Relaxed structures: Fm-3m MgS(100) on I-42d CuInSe2(103)

9 cells of MgS(100) on 2 of CuInSe2(103), with [011] along [3-1-1]; the film is strained by +2.9% and −2.7% in the plane and +0.2% along its normal. The learned potential PET-MAD placed the film on the substrate, for up to three pairs of terminations. DFT then relaxed up to 6 Å on each side of the interface, with the rest of the substrate held and the rest of the film rigid, and the same atoms of each slab alone.

The interface (28 Cu, 28 In, 63 Mg, 63 S and 56 Se atoms), relaxed in r2SCAN+rVV10:
238
Lattice="2.893 10.4423 0 -11.5721 0 0 0 0 53.76" pbc="T T F"
Se -7.061 4.413 6.951
Se -1.275 4.413 6.951
Se -7.048 0.731 7.746
Se -1.262 0.731 7.746
Cu -8.579 5.796 7.815
Cu -2.793 5.796 7.815
Cu -8.25 2.751 8.161
Cu -2.464 2.751 8.161
In -5.336 9.316 8.89
In 0.45 9.316 8.89
Se -4.283 6.925 9.067
Se 1.503 6.925 9.067
In -5.892 4.821 9.188
In -0.106 4.821 9.188
Se -10.145 2.701 9.593
Se -4.359 2.701 9.593
Cu -6.027 0.83 9.899
Cu -0.241 0.83 9.899
Se -7.405 9.345 10.459
Se -1.619 9.345 10.459
Cu -8.576 7.281 10.95
Cu -2.79 7.281 10.95
Se -7.207 5.368 11.402
Se -1.421 5.368 11.402
In -8.709 3.25 11.687
In -2.923 3.25 11.687
Se -7.054 1.246 12.073
Se -1.268 1.246 12.073
In -5.786 9.687 12.508
In 0 9.687 12.508
Se -4.34 7.532 12.813
Se 1.446 7.532 12.813
Cu -5.786 5.668 13.313
Cu 0 5.668 13.313
Se -10.3 3.658 13.715
Se -4.514 3.658 13.715
Cu -5.786 1.649 14.117
Cu 0 1.649 14.117
Se -7.233 10.227 14.617
Se -1.447 10.227 14.617
In -8.679 8.072 14.921
In -2.893 8.072 14.921
Se -7.058 6.063 15.324
Se -1.272 6.063 15.324
In -8.679 4.053 15.726
In -2.893 4.053 15.726
Se -7.233 1.898 16.031
Se -1.446 1.898 16.031
Cu -8.679 0.034 16.53
Cu -2.893 0.034 16.53
Se -4.514 8.467 16.932
Se 1.272 8.467 16.932
Cu -5.786 6.458 17.335
Cu 0 6.458 17.335
Se -10.126 4.593 17.834
Se -4.34 4.593 17.834
In -5.786 2.439 18.139
In 0 2.439 18.139
Se -9.951 0.429 18.541
Se -4.165 0.429 18.541
In -8.679 8.862 18.943
In -2.893 8.862 18.943
Se -7.233 6.707 19.248
Se -1.447 6.707 19.248
Cu -8.679 4.843 19.748
Cu -2.893 4.843 19.748
Se -7.407 2.834 20.15
Se -1.621 2.834 20.15
Cu -8.679 0.824 20.552
Cu -2.893 0.824 20.552
Se -4.34 9.402 21.051
Se 1.446 9.402 21.051
In -5.786 7.248 21.356
In 0 7.248 21.356
Se -9.951 5.238 21.759
Se -4.165 5.238 21.759
In -5.786 3.229 22.161
In 0 3.229 22.161
Se -10.126 1.074 22.466
Se -4.34 1.074 22.466
Cu -8.679 9.652 22.965
Cu -2.893 9.652 22.965
Se -7.407 7.643 23.367
Se -1.621 7.643 23.367
Cu -8.729 5.704 23.78
Cu -2.965 5.659 23.866
Se -7.319 3.792 24.186
Se -1.504 3.727 24.28
In -8.736 1.616 24.591
In -2.942 1.574 24.601
Se 1.603 10.029 24.913
Se -4.147 10.104 24.914
In -0.003 8.048 25.397
Se 1.196 5.699 25.523
In -5.831 8.192 25.472
Se -4.37 6.019 25.855
Cu -6.012 4.264 26.149
Cu -0.081 3.765 26.245
Se -4.702 2.193 26.446
Se -10.317 1.81 26.692
In -8.249 5.927 26.875
Cu -5.639 0.083 27.007
Cu 2.779 10.28 27.024
Se -7.504 8.292 27.5
Se -1.152 8.735 27.596
In -2.76 6.752 27.896
Se -7.153 4.02 28.231
Se -1.244 4.619 28.194
In -8.226 1.597 28.296
In -2.965 2.714 28.309
Se -4.465 9.665 28.404
Se -1.838 0.497 28.572
S -2.827 6.985 30.654
S -3.785 3.517 30.754
S -8.313 1.431 31.008
Mg -1.379 4.633 30.979
Mg -4.031 9.361 30.97
Mg -2.291 1.011 31.105
S 0.81 5.907 31.12
Mg -0.512 8.222 31.137
S -4.683 0.07 31.172
S -0.129 2.381 31.211
Mg -5.08 5.938 31.236
S -6.312 8.222 31.202
Mg -10.518 0.056 31.28
Mg -5.953 2.393 31.286
S 1.806 9.214 31.312
Mg -9.551 3.671 31.357
S -7.26 4.758 31.359
Mg -8.505 7.022 31.368
Mg -4.68 0.054 33.7
Mg -0.195 2.403 33.731
S -1.518 4.741 33.672
Mg 0.76 5.887 33.711
Mg -6.29 8.22 33.733
S -0.552 8.166 33.748
S -4.042 9.356 33.72
S -10.44 0.091 33.815
Mg -8.223 1.249 33.799
S -2.441 1.244 33.766
S -5.956 2.392 33.788
Mg -3.684 3.516 33.799
Mg -7.257 4.742 33.825
S -4.926 5.845 33.759
Mg -2.76 7.043 33.845
Mg 1.749 9.331 33.792
S -9.512 3.559 33.86
S -8.537 7.028 33.889
Mg -10.468 0.073 36.383
S -4.682 0.073 36.383
S -8.218 1.233 36.383
Mg -2.432 1.233 36.383
Mg -5.968 2.393 36.383
S -0.182 2.393 36.383
Mg -9.504 3.553 36.383
S -3.718 3.553 36.383
S -7.254 4.714 36.383
Mg -1.468 4.714 36.383
Mg -5.003 5.874 36.383
S 0.783 5.874 36.383
Mg -8.539 7.034 36.383
S -2.753 7.034 36.383
S -6.289 8.194 36.383
Mg -0.503 8.194 36.383
Mg -4.039 9.355 36.383
S 1.747 9.355 36.383
S -10.468 0.073 38.979
Mg -4.682 0.073 38.979
Mg -8.218 1.233 38.979
S -2.432 1.233 38.979
S -5.968 2.393 38.979
Mg -0.182 2.393 38.979
S -9.504 3.553 38.979
Mg -3.718 3.553 38.979
Mg -7.254 4.714 38.979
S -1.468 4.714 38.979
S -5.003 5.874 38.979
Mg 0.783 5.874 38.979
S -8.539 7.034 38.979
Mg -2.753 7.034 38.979
Mg -6.289 8.194 38.979
S -0.503 8.194 38.979
S -4.039 9.355 38.979
Mg 1.747 9.355 38.979
Mg -10.468 0.073 41.575
S -4.682 0.073 41.575
S -8.218 1.233 41.575
Mg -2.432 1.233 41.575
Mg -5.968 2.393 41.575
S -0.182 2.393 41.575
Mg -9.504 3.553 41.575
S -3.718 3.553 41.575
S -7.254 4.714 41.575
Mg -1.468 4.714 41.575
Mg -5.003 5.874 41.575
S 0.783 5.874 41.575
Mg -8.539 7.034 41.575
S -2.753 7.034 41.575
S -6.289 8.194 41.575
Mg -0.503 8.194 41.575
Mg -4.039 9.355 41.575
S 1.747 9.355 41.575
S -10.468 0.07 44.139
S -2.432 1.231 44.139
S -5.968 2.391 44.139
S -9.504 3.551 44.139
S -1.468 4.711 44.139
S -5.004 5.872 44.139
S -8.54 7.032 44.139
S -0.504 8.192 44.139
S -4.04 9.352 44.139
Mg -4.683 0.072 44.219
Mg -8.219 1.233 44.219
Mg -0.183 2.393 44.219
Mg -3.719 3.553 44.219
Mg -7.255 4.713 44.219
Mg 0.781 5.874 44.219
Mg -2.755 7.034 44.219
Mg -6.29 8.194 44.219
Mg 1.746 9.354 44.219
Mg -10.473 0.075 46.646
Mg -2.437 1.235 46.646
Mg -5.972 2.396 46.646
Mg -9.508 3.556 46.646
Mg -1.472 4.716 46.646
Mg -5.008 5.876 46.646
Mg -8.544 7.037 46.646
Mg -0.508 8.197 46.646
Mg -4.044 9.357 46.646
S -4.684 0.07 46.831
S -8.219 1.231 46.831
S -0.183 2.391 46.831
S -3.719 3.551 46.831
S -7.255 4.711 46.831
S 0.781 5.872 46.831
S -2.755 7.032 46.831
S -6.291 8.192 46.831
S 1.745 9.352 46.831

The strained slab of Fm-3m MgS(100) alone (63 Mg and 63 S atoms), relaxed in r2SCAN+rVV10:
126
Lattice="2.893 10.4423 0 -11.5721 0 0 0 0 28.8" pbc="T T F"
S -4.703 0.078 6.534
S -8.239 1.239 6.534
S -0.203 2.399 6.534
S -3.739 3.559 6.534
S -7.275 4.72 6.534
S 0.762 5.88 6.534
S -2.774 7.04 6.534
S -6.31 8.2 6.534
S 1.726 9.361 6.534
Mg -10.491 0.081 6.724
Mg -2.454 1.241 6.724
Mg -5.99 2.401 6.724
Mg -9.526 3.562 6.724
Mg -1.49 4.722 6.724
Mg -5.026 5.882 6.724
Mg -8.562 7.043 6.724
Mg -0.526 8.203 6.724
Mg -4.062 9.363 6.724
S -10.488 0.08 9.226
Mg -4.702 0.08 9.161
Mg -8.238 1.24 9.161
S -2.452 1.24 9.226
S -5.988 2.4 9.226
Mg -0.202 2.401 9.161
S -9.524 3.56 9.226
Mg -3.738 3.561 9.161
Mg -7.274 4.721 9.161
S -1.488 4.721 9.226
S -5.023 5.881 9.226
Mg 0.762 5.881 9.161
S -8.559 7.041 9.226
Mg -2.774 7.042 9.161
Mg -6.31 8.202 9.161
S -0.523 8.201 9.226
S -4.059 9.362 9.226
Mg 1.727 9.362 9.161
Mg -10.487 0.082 11.804
S -4.7 0.082 11.804
S -8.236 1.242 11.804
Mg -2.45 1.242 11.804
Mg -5.986 2.402 11.804
S -0.2 2.402 11.804
Mg -9.522 3.563 11.804
S -3.736 3.563 11.804
S -7.272 4.723 11.804
Mg -1.486 4.723 11.804
Mg -5.022 5.883 11.804
S 0.764 5.883 11.804
Mg -8.558 7.043 11.804
S -2.772 7.043 11.804
S -6.308 8.204 11.804
Mg -0.522 8.204 11.804
Mg -4.058 9.364 11.804
S 1.728 9.364 11.804
S -10.487 0.082 14.4
Mg -4.7 0.082 14.4
Mg -8.236 1.242 14.4
S -2.45 1.242 14.4
S -5.986 2.402 14.4
Mg -0.2 2.402 14.4
S -9.522 3.563 14.4
Mg -3.736 3.563 14.4
Mg -7.272 4.723 14.4
S -1.486 4.723 14.4
S -5.022 5.883 14.4
Mg 0.764 5.883 14.4
S -8.558 7.043 14.4
Mg -2.772 7.043 14.4
Mg -6.308 8.204 14.4
S -0.522 8.204 14.4
S -4.058 9.364 14.4
Mg 1.728 9.364 14.4
Mg -10.487 0.082 16.996
S -4.7 0.082 16.996
S -8.236 1.242 16.996
Mg -2.45 1.242 16.996
Mg -5.986 2.402 16.996
S -0.2 2.402 16.996
Mg -9.522 3.563 16.996
S -3.736 3.563 16.996
S -7.272 4.723 16.996
Mg -1.486 4.723 16.996
Mg -5.022 5.883 16.996
S 0.764 5.883 16.996
Mg -8.558 7.043 16.996
S -2.772 7.043 16.996
S -6.308 8.204 16.996
Mg -0.522 8.204 16.996
Mg -4.058 9.364 16.996
S 1.728 9.364 16.996
S -10.487 0.08 19.56
Mg -4.702 0.081 19.64
Mg -8.238 1.242 19.64
S -2.451 1.24 19.56
S -5.987 2.4 19.56
Mg -0.201 2.402 19.64
S -9.523 3.56 19.56
Mg -3.737 3.562 19.64
Mg -7.273 4.723 19.64
S -1.486 4.721 19.56
S -5.022 5.881 19.56
Mg 0.763 5.883 19.64
S -8.558 7.041 19.56
Mg -2.773 7.043 19.64
Mg -6.309 8.203 19.64
S -0.522 8.201 19.56
S -4.058 9.361 19.56
Mg 1.727 9.364 19.64
Mg -10.491 0.084 22.067
Mg -2.455 1.244 22.067
Mg -5.991 2.405 22.067
Mg -9.527 3.565 22.067
Mg -1.491 4.725 22.067
Mg -5.027 5.885 22.067
Mg -8.562 7.046 22.067
Mg -0.526 8.206 22.067
Mg -4.062 9.366 22.067
S -4.702 0.08 22.252
S -8.238 1.24 22.252
S -0.202 2.4 22.252
S -3.738 3.56 22.252
S -7.274 4.721 22.252
S 0.763 5.881 22.252
S -2.773 7.041 22.252
S -6.309 8.201 22.252
S 1.727 9.361 22.252

The interface (28 Cu, 28 In, 63 Mg, 63 S and 56 Se atoms), relaxed in r2SCAN+rVV10:
238
Lattice="2.893 10.4423 0 -11.5721 0 0 0 0 53.76" pbc="T T F"
Se -4.136 6.345 7.004
Se 1.65 6.345 7.004
Se -9.964 2.144 7.827
Se -4.178 2.144 7.827
In -5.3 4.49 8.063
In 0.486 4.49 8.063
Se -7.276 8.426 8.731
Se -1.49 8.426 8.731
In -11.188 0.287 9.057
In -5.402 0.287 9.057
Cu -8.875 6.506 9.103
Cu -3.089 6.506 9.103
Se -7.391 4.542 9.621
Se -1.605 4.542 9.621
Cu -8.807 2.543 9.902
Cu -3.021 2.543 9.902
Se -7.388 0.664 10.612
Se -1.602 0.664 10.612
In -5.801 8.8 10.821
In -0.015 8.8 10.821
Se -4.149 6.852 11.267
Se 1.637 6.852 11.267
In -5.823 4.88 11.673
In -0.037 4.88 11.673
Se -10.126 2.746 11.947
Se -4.34 2.746 11.947
Cu -5.789 0.86 12.423
Cu -0.003 0.86 12.423
Se -7.407 9.291 12.867
Se -1.621 9.291 12.867
Cu -8.679 7.282 13.269
Cu -2.893 7.282 13.269
Se -7.233 5.418 13.768
Se -1.446 5.418 13.768
In -8.679 3.263 14.073
In -2.893 3.263 14.073
Se -7.058 1.254 14.475
Se -1.272 1.254 14.475
In -5.786 9.687 14.877
In 0 9.687 14.877
Se -4.34 7.532 15.182
Se 1.446 7.532 15.182
Cu -5.786 5.668 15.682
Cu 0 5.668 15.682
Se -10.3 3.658 16.084
Se -4.514 3.658 16.084
Cu -5.786 1.649 16.486
Cu 0 1.649 16.486
Se -7.233 10.227 16.985
Se -1.447 10.227 16.985
In -8.679 8.072 17.291
In -2.893 8.072 17.291
Se -7.058 6.063 17.693
Se -1.272 6.063 17.693
In -8.679 4.053 18.095
In -2.893 4.053 18.095
Se -7.233 1.898 18.4
Se -1.446 1.898 18.4
Cu -8.679 0.034 18.899
Cu -2.893 0.034 18.899
Se -4.514 8.467 19.301
Se 1.272 8.467 19.301
Cu -5.786 6.458 19.704
Cu 0 6.458 19.704
Se -10.126 4.593 20.203
Se -4.34 4.593 20.203
In -5.786 2.439 20.508
In 0 2.439 20.508
Se -9.951 0.429 20.91
Se -4.165 0.429 20.91
In -8.679 8.862 21.312
In -2.893 8.862 21.312
Se -7.233 6.707 21.617
Se -1.447 6.707 21.617
Cu -8.679 4.843 22.117
Cu -2.893 4.843 22.117
Se -7.407 2.834 22.519
Se -1.621 2.834 22.519
Cu -8.679 0.824 22.921
Cu -2.893 0.824 22.921
Se -4.34 9.402 23.42
Se 1.446 9.402 23.42
In -5.786 7.248 23.725
In 0 7.248 23.725
Se -4.248 5.194 24.046
Se -9.919 5.275 24.117
In 0.031 3.265 24.508
In -5.785 3.132 24.573
Se -4.286 1.003 24.835
Se -10.156 1.056 24.782
Cu -8.681 9.602 25.339
Cu -2.864 9.633 25.348
Se -7.383 7.602 25.8
Se -1.655 7.592 25.778
Cu -3.118 5.658 26.062
Cu -8.774 5.617 26.201
Se -1.6 3.831 26.432
Se -7.248 3.82 26.653
In -2.522 1.406 26.796
In -8.874 1.75 26.98
Se -4.167 10.289 27.338
Se 1.521 9.531 27.39
In -5.454 8.037 27.484
Cu -5.182 4.148 27.741
In -0.079 7.5 27.914
Se 1.407 5.471 28.163
Se -4.017 6.102 28.209
Se -11.05 1.76 28.329
Se -4.121 2.246 28.583
Cu -0.446 3.982 28.58
Cu -5.998 0.926 29.059
Cu -8.526 9.985 29.11
S -0.502 7.571 30.514
S -1.288 4.02 30.803
Mg 1.114 4.953 30.862
Mg -2.727 6.247 30.948
S -7.359 9.539 30.942
Mg -0.017 1.708 31.021
S -2.218 0.402 31.12
Mg -3.508 2.715 31.07
S -3.924 8.544 31.097
Mg -8.103 0.374 31.245
S -5.897 1.53 31.222
S -9.257 2.697 31.165
S -4.902 4.987 31.242
S -8.349 6.225 31.166
Mg 1.856 8.49 31.165
Mg -1.636 9.741 31.208
Mg -7.126 3.931 31.31
Mg -6.086 7.263 31.285
S 0.895 5.08 33.631
S -2.559 6.201 33.632
Mg -2.263 0.419 33.66
S -0.016 1.571 33.665
Mg -9.353 2.726 33.699
S -3.537 2.707 33.692
Mg -1.305 3.901 33.657
Mg -4.831 5.015 33.731
Mg -8.394 6.184 33.699
Mg -3.889 8.507 33.67
S 1.86 8.505 33.691
S -1.614 9.643 33.726
Mg -7.457 9.673 33.713
S -8.103 0.362 33.765
Mg -5.833 1.541 33.768
S -7.099 3.86 33.812
Mg -0.361 7.331 33.828
S -6.151 7.377 33.783
Mg -8.068 0.393 36.319
S -2.282 0.393 36.319
S -5.818 1.554 36.319
Mg -0.032 1.554 36.319
S -9.354 2.714 36.319
Mg -3.568 2.714 36.319
Mg -7.104 3.874 36.319
S -1.318 3.874 36.319
S -4.854 5.034 36.319
Mg 0.932 5.034 36.319
S -8.39 6.194 36.319
Mg -2.604 6.194 36.319
Mg -6.139 7.355 36.319
S -0.353 7.355 36.319
S -3.889 8.515 36.319
Mg 1.897 8.515 36.319
S -7.425 9.675 36.319
Mg -1.639 9.675 36.319
S -8.068 0.393 38.915
Mg -2.282 0.393 38.915
Mg -5.818 1.554 38.915
S -0.032 1.554 38.915
Mg -9.354 2.714 38.915
S -3.568 2.714 38.915
S -7.104 3.874 38.915
Mg -1.318 3.874 38.915
Mg -4.854 5.034 38.915
S 0.932 5.034 38.915
Mg -8.39 6.194 38.915
S -2.604 6.194 38.915
S -6.139 7.355 38.915
Mg -0.353 7.355 38.915
Mg -3.889 8.515 38.915
S 1.897 8.515 38.915
Mg -7.425 9.675 38.915
S -1.639 9.675 38.915
Mg -8.068 0.393 41.511
S -2.282 0.393 41.511
S -5.818 1.554 41.511
Mg -0.032 1.554 41.511
S -9.354 2.714 41.511
Mg -3.568 2.714 41.511
Mg -7.104 3.874 41.511
S -1.318 3.874 41.511
S -4.854 5.034 41.511
Mg 0.932 5.034 41.511
S -8.39 6.194 41.511
Mg -2.604 6.194 41.511
Mg -6.139 7.355 41.511
S -0.353 7.355 41.511
S -3.889 8.515 41.511
Mg 1.897 8.515 41.511
S -7.425 9.675 41.511
Mg -1.639 9.675 41.511
S -8.069 0.391 44.075
S -0.032 1.551 44.075
S -3.568 2.712 44.075
S -7.104 3.872 44.075
S 0.932 5.032 44.075
S -2.604 6.192 44.075
S -6.14 7.353 44.075
S 1.896 8.513 44.075
S -1.64 9.673 44.075
Mg -2.283 0.393 44.156
Mg -5.819 1.553 44.156
Mg -9.355 2.713 44.156
Mg -1.319 3.874 44.156
Mg -4.855 5.034 44.156
Mg -8.391 6.194 44.156
Mg -0.355 7.355 44.156
Mg -3.89 8.515 44.156
Mg -7.426 9.675 44.156
Mg -8.073 0.396 46.582
Mg -0.037 1.556 46.582
Mg -3.573 2.716 46.582
Mg -7.109 3.876 46.582
Mg 0.928 5.037 46.582
Mg -2.608 6.197 46.582
Mg -6.144 7.357 46.582
Mg 1.892 8.517 46.582
Mg -1.644 9.678 46.582
S -2.284 0.391 46.767
S -5.819 1.551 46.767
S -9.355 2.712 46.767
S -1.319 3.872 46.767
S -4.855 5.032 46.767
S -8.391 6.192 46.767
S -0.355 7.353 46.767
S -3.891 8.513 46.767
S -7.427 9.673 46.767
